Relaxed structures from a DFT study of an O vacancy near the interface of amorphous HfO2 on amorphous InGa3Zn2O8

They can include metastable forms and reference structures, such as a clean host or a free molecule. Learned potentials proposed many of the starting structures, and made any amorphous part.

A reaction's end (Ga30HHf40In10O159Zn20, charge +1), relaxed in HSE06:
260
Lattice="11 0 0 0 11 0 0 0 25.96" pbc="T T T"
O 6.302 8.4 0.004
Ga 0.874 4.867 0.176
O 0.633 1.342 0.375
Ga 1.815 9.364 0.556
O 4.292 10.992 0.649
O 4.516 5.764 0.712
O 0.563 8.04 0.802
O 10.281 5.854 0.932
O 3.457 8.473 0.9
Zn 4.757 1.896 0.992
In 9.746 2.443 1.101
O 7.713 9.965 1.318
Zn 7.289 0.855 1.721
O 1.835 5.504 1.668
O 7.184 5.871 1.714
Zn 7.081 7.975 1.793
In 9.779 9.818 1.85
O 1.019 10.362 1.937
Ga 1.394 1.288 2.135
O 6.217 2.62 2.138
Zn 5.713 4.583 2.084
Ga 4.499 9.781 2.089
O 3.144 2.023 2.18
Ga 0.513 6.769 2.26
O 0.583 3.017 2.396
In 3.467 6.77 2.442
O 9.039 7.787 2.352
O 9.34 0.867 2.478
O 8.893 3.73 2.539
Ga 8.898 5.615 2.538
Zn 2.619 3.841 2.695
O 5.215 8.081 2.859
O 5.769 0.051 2.986
O 1.718 7.853 3.139
O 4.229 4.912 3.357
O 10.597 5.783 3.539
O 3.329 10.173 3.457
Zn 7.552 2.879 3.619
Zn 4.039 1.009 3.704
Ga 1.503 9.657 3.727
Ga 0.164 4.061 3.889
O 10.286 9.642 3.99
O 1.164 0.745 4.078
O 8.192 6.044 4.304
In 10.08 0.788 4.511
In 9.043 7.954 4.502
Ga 6.737 10.641 4.473
O 1.898 4.272 4.56
Ga 5.441 7.865 4.709
O 7.088 8.876 4.675
O 8.018 0.949 4.949
O 3.478 6.896 4.869
O 10.238 2.954 5.029
O 6.609 3.56 5.098
Ga 3.464 5.051 5.148
O 3.684 1.956 5.279
Ga 7.22 5.187 5.561
O 1.606 9.297 5.579
O 5.899 6.431 5.719
O 5.864 0.22 5.985
In 1.904 1.245 6.017
Ga 2.76 8.025 6.106
Zn 5.071 2.894 6.168
O 4.569 8.681 6.337
O 9.718 7.889 6.461
O 10.804 0.316 6.567
Zn 0.007 9.307 6.682
Ga 7.437 1.09 6.767
Ga 10.431 3.386 6.797
O 4.078 4.527 6.825
Ga 4.735 10.363 7.118
O 1.045 2.643 7.304
O 10.52 5.135 7.269
O 7.933 5.17 7.287
O 3.024 -0.001 7.382
Zn 5.645 7.219 7.419
O 6.309 2.305 7.585
O 9.081 2.315 7.58
Ga 9.109 6.598 7.623
O 2.051 7.415 7.686
O 8.291 10.751 7.791
Ga 9.902 0.631 8.193
Zn 0.924 5.892 8.209
O 7.392 7.623 8.235
O 5.767 10.362 8.626
In 7.683 3.589 8.692
Ga 4.212 4.657 8.748
O 0.408 9.762 8.658
Ga 7.441 9.391 8.848
O 4.542 6.647 8.908
Ga 2.186 10.333 8.885
Zn 1.742 2.635 9.019
Zn 5.469 1.53 9.198
O 3.748 2.879 9.161
O 10.196 6.86 9.22
Ga 2.841 7.392 9.423
O 2.357 5.456 9.547
O 6.001 4.612 9.566
O 3.441 9.174 9.573
O 1.92 0.771 9.951
O 9.922 0.966 10.024
Ga 10.716 8.649 10.001
O 7.177 2.04 10.107
O 8.936 9.291 10.103
In 6.325 6.607 10.195
O 8.844 4.14 10.476
O 6.412 8.793 10.495
O 1.349 7.798 10.611
Ga 9.557 5.831 10.691
Ga 4.861 9.876 10.652
O 4.806 0.696 10.777
O 1.113 3.145 10.772
Ga 8.33 0.924 10.987
Zn 0.489 0.387 11.144
In 3.288 2.013 11.181
O 8.153 6.833 11.182
Ga 1.831 4.84 11.297
Zn 7.264 3.462 11.606
O 3.456 4.02 11.737
O 0.001 5.307 11.697
Ga 7.955 8.773 11.661
O 0.038 9.544 11.835
O 5.177 6.543 11.937
In 10.332 3.099 12.105
O 7.753 10.665 12.194
O 4.519 9.333 12.371
O 8.393 2.072 12.502
Ga 1.124 8.02 12.498
Ga 4.727 4.947 12.585
O 2.746 0.924 12.821
O 10.943 1.183 12.846
O 2.102 6.288 12.84
O 6.099 3.81 13.048
Zn 5.707 8.017 13.147
O 10.618 7.375 13.432
O 7.613 8.245 13.374
Zn 10.189 10.328 13.409
O 1.093 3.512 13.513
Zn 3.453 10.252 13.56
O 9.577 4.274 13.761
Hf 0.245 5.448 13.859
Hf 7.411 0.844 14.036
O 2.126 8.631 14.051
Hf 1.495 1.628 14.18
O 4.233 5.128 14.417
Zn 8.95 7.458 14.522
Hf 3.149 6.888 14.678
O 8.802 10.676 14.766
H 2.879 3.746 14.929
O 4.912 7.87 14.923
O 0.34 10.68 14.995
Hf 5.65 3.841 15.126
O 6.078 10.599 15.153
O 2.957 0.014 15.334
O 8.466 2.158 15.315
O 2.923 2.891 15.391
O 1.642 5.655 15.358
O 7.207 4.994 15.577
O 10.057 5.943 15.601
Hf 9.035 4.129 15.759
O 0.535 1.918 15.971
Hf 9.86 0.819 16.135
Hf 1.497 9.452 16.112
O 7.985 7.876 16.164
Hf 4.691 0.647 16.275
Hf 6.159 8.78 16.32
O 2.636 7.688 16.551
O 10.944 8.138 16.728
O 10.916 4.067 16.995
Hf 0.617 6.21 17.044
O 5.362 3.97 17.097
Hf 1.773 2.997 17.231
O 4.695 9.791 17.359
O 5.465 7.248 17.564
O 9.982 10.395 17.552
O 6.009 1.181 17.696
O 8.405 4.309 17.693
O 3.473 1.825 17.797
Hf 6.795 5.613 17.815
Hf 9.04 8.511 17.802
O 2.1 10.132 17.832
O 9.507 1.852 17.902
O 2.11 4.856 18
O 7.322 9.645 17.974
Hf 3.63 8.106 18.378
O 1.03 1.798 18.685
O 8.173 6.845 18.707
Hf 5.268 2.833 18.823
Hf 10.017 3.669 18.883
O 10.713 5.78 18.866
O 1.643 7.57 19
Hf 2.692 0.487 19.317
Hf 10.162 0.485 19.266
Hf 6.553 0.057 19.355
O 6.056 4.767 19.438
O 3.806 6.451 19.615
O 10.079 8.41 19.574
O 6.947 2.131 19.84
Hf 1.762 5.67 19.904
O 4.657 0.96 19.964
O 3.481 9.46 19.964
O 8.815 4.524 20.23
O 0.835 10.736 20.16
O 8.455 10.839 20.156
O 0.705 3.956 20.304
O 4.173 3.447 20.427
Hf 9.425 6.481 20.441
O 9.884 2.113 20.485
Hf 0.864 8.75 20.544
O 6.218 9.824 20.988
O 2.374 1.611 21.122
Hf 4.718 5.347 21.156
Hf 7.61 3.304 21.344
O 0.379 6.776 21.276
O 8.077 7.699 21.343
Hf 0.588 2.363 21.528
O 2.654 5.612 21.72
Hf 4.405 9.071 21.834
Hf 8.161 9.634 21.854
Hf 4.201 2.034 22.021
O 6.602 4.927 21.986
O 5.305 7.208 21.973
O 2.316 8.441 22.046
O 10.312 9.483 21.956
O 9.094 5.668 22.438
O 6.218 2.169 22.519
O 4.224 10.98 22.507
O 4.222 3.993 22.893
Hf 7.237 6.683 22.946
O 8.682 2.835 22.98
O 0.465 3.503 23.138
Hf 1.657 6.786 23.066
O 0.448 0.962 23.223
O 7.244 8.711 23.508
O 8.72 10.759 23.518
Hf 10.717 10.178 23.777
Hf 9.639 4.413 23.908
O 3.168 1.721 24.014
O 0.371 8.222 23.958
O 4.283 8.934 23.99
Hf 7.094 2.218 24.431
O 3.121 6.382 24.385
O 0.329 5.806 24.492
O 5.806 5.99 24.459
Hf 3.933 10.868 24.547
O 6.083 0.312 24.678
Hf 1.268 2.203 24.668
O 8.525 6.538 24.701
Hf 4.145 4.506 24.781
O 1.92 10.299 24.952
O 8.023 3.937 25.092
Hf 7.521 9.975 25.162
O 5.407 3.018 25.403
Hf 10.22 7.37 25.387
Hf 4.646 7.481 25.355
O 10.678 3.51 25.538
O 2.335 3.844 25.457
O 9.636 9.415 25.52
Zn 7.216 5.516 25.811
O 8.206 1.289 25.894
